Relaxed structures: Fm-3m Cu(110) on F-43m CdSe(110)

3 cells of Cu(110) on 1 of CdSe(110), with [1-1-2] along [1-10]; the film is strained by −1.2% and −1.2% in the plane and +1.1% along its normal. The learned potential PET-MAD placed the film on the substrate, for up to three pairs of terminations. DFT then relaxed up to 6 Å on each side of the interface, with the rest of the substrate held and the rest of the film rigid, and the same atoms of each slab alone.

The strained slab of Fm-3m Cu(110) alone (Cu30), relaxed in r2SCAN+rVV10:
30
Lattice="4.3211 0 0 0 6.1109 0 0 0 25.6" pbc="T T F"
Cu 4.032 1.647 7.17
Cu 1.151 3.684 7.17
Cu 2.592 5.721 7.17
Cu 1.872 1.647 8.327
Cu 3.312 3.684 8.327
Cu 0.431 5.721 8.327
Cu 4.033 1.647 9.645
Cu 1.152 3.684 9.645
Cu 2.592 5.721 9.645
Cu 1.872 1.647 10.898
Cu 3.312 3.684 10.898
Cu 0.432 5.721 10.898
Cu 4.033 1.647 12.166
Cu 1.152 3.684 12.166
Cu 2.592 5.721 12.166
Cu 1.872 1.647 13.43
Cu 3.312 3.684 13.43
Cu 0.432 5.721 13.43
Cu 4.032 1.647 14.681
Cu 1.152 3.684 14.681
Cu 2.592 5.721 14.681
Cu 1.874 1.65 15.932
Cu 3.314 3.687 15.932
Cu 0.434 5.724 15.932
Cu 4.033 1.648 17.23
Cu 1.152 3.685 17.23
Cu 2.592 5.722 17.23
Cu 1.871 1.647 18.39
Cu 3.311 3.684 18.39
Cu 0.43 5.721 18.39
